Relaxed crystal structures

LiNiCrF6 (P42nm), relaxed in r2SCAN+U:
{"group": "P4_2nm", "cell": {"a": 4.615, "c": 9.018}, "sites": [["Li", "2a", 0, 0, 0], ["Ni", "2a", 0, 0, 0.3302], ["Cr", "2a", 0, 0, 0.666], ["F", "4c", 0.3066, 0.3066, 0.0053], ["F", "4c", 0.3057, 0.3057, 0.3254], ["F", "4c", 0.294, 0.294, 0.6659]]}

NiMn2F6 (P-31m), relaxed in r2SCAN+U:
{"group": "P-31m", "cell": {"a": 5.353, "c": 4.377}, "sites": [["Ni", "1a", 0, 0, 0], ["Mn", "2d", "1/3", "2/3", 0.5], ["F", "6k", 0.3209, 0, 0.2498]]}

Ni2Mn3F10 (C2/m), relaxed in r2SCAN+U:
{"group": "C2/m", "cell": {"a": 5.188, "b": 15.633, "c": 4.459, "beta": 90.28}, "sites": [["Ni", "4g", 0, 0.3992, 0], ["Mn", "2c", 0, 0, 0.5], ["Mn", "4h", 0, 0.1998, 0.5], ["F", "4i", 0.3391, 0, 0.2215], ["F", "8j", 0.8201, 0.1002, 0.2587], ["F", "8j", 0.3409, 0.1966, 0.2472]]}

NiMn2F6 (C2/m), relaxed in r2SCAN+U:
{"group": "C2/m", "cell": {"a": 15.714, "b": 3.267, "c": 4.208, "beta": 105.42}, "sites": [["Ni", "2a", 0, 0, 0], ["Mn", "4i", 0.6705, 0, 0.6623], ["F", "4i", 0.1005, 0, 0.3995], ["F", "4i", 0.5592, 0, 0.8523], ["F", "4i", 0.2654, 0, 0.7741]]}

NiMn2F6 (C2/c), relaxed in r2SCAN+U:
{"group": "C2/c", "cell": {"a": 16.118, "b": 5.372, "c": 5.307, "beta": 106.31}, "sites": [["Ni", "4e", 0, 0.1605, 0.25], ["Mn", "8f", 0.1765, 0.3056, 0.6786], ["F", "8f", 0.0646, 0.8852, 0.134], ["F", "8f", 0.1032, 0.3853, 0.2687], ["F", "8f", 0.234, 0.0084, 0.9842]]}

NiMnF4 (Cmmm), relaxed in r2SCAN+U:
{"group": "Cmmm", "cell": {"a": 6.749, "b": 6.786, "c": 3.175}, "sites": [["Ni", "2a", 0, 0, 0], ["Mn", "2c", 0.5, 0, 0.5], ["F", "4g", 0.2948, 0, 0], ["F", "4j", 0, 0.1887, 0.5]]}

Ni2Mn3F10 (C2/m), relaxed in r2SCAN+U:
{"group": "C2/m", "cell": {"a": 25.17, "b": 3.218, "c": 4.458, "beta": 99.42}, "sites": [["Mn", "2a", 0, 0, 0], ["Ni", "4i", 0.6004, 0, 0.591], ["Mn", "4i", 0.2018, 0, 0.1802], ["F", "4i", 0.6588, 0, 0.9471], ["F", "4i", 0.5397, 0, 0.2478], ["F", "4i", 0.1367, 0, 0.4225], ["F", "4i", 0.0644, 0, 0.7554], ["F", "4i", 0.7576, 0, 0.2632]]}

Ni2Mn3F10 (C2/m), relaxed in r2SCAN+U:
{"group": "C2/m", "cell": {"a": 5.072, "b": 15.411, "c": 4.691, "beta": 89.94}, "sites": [["Mn", "4g", 0, 0.391, 0], ["Mn", "2c", 0, 0, 0.5], ["Ni", "4h", 0, 0.2009, 0.5], ["F", "4i", 0.3288, 0, 0.2191], ["F", "8j", 0.8342, 0.1058, 0.2712], ["F", "8j", 0.3288, 0.2053, 0.2657]]}
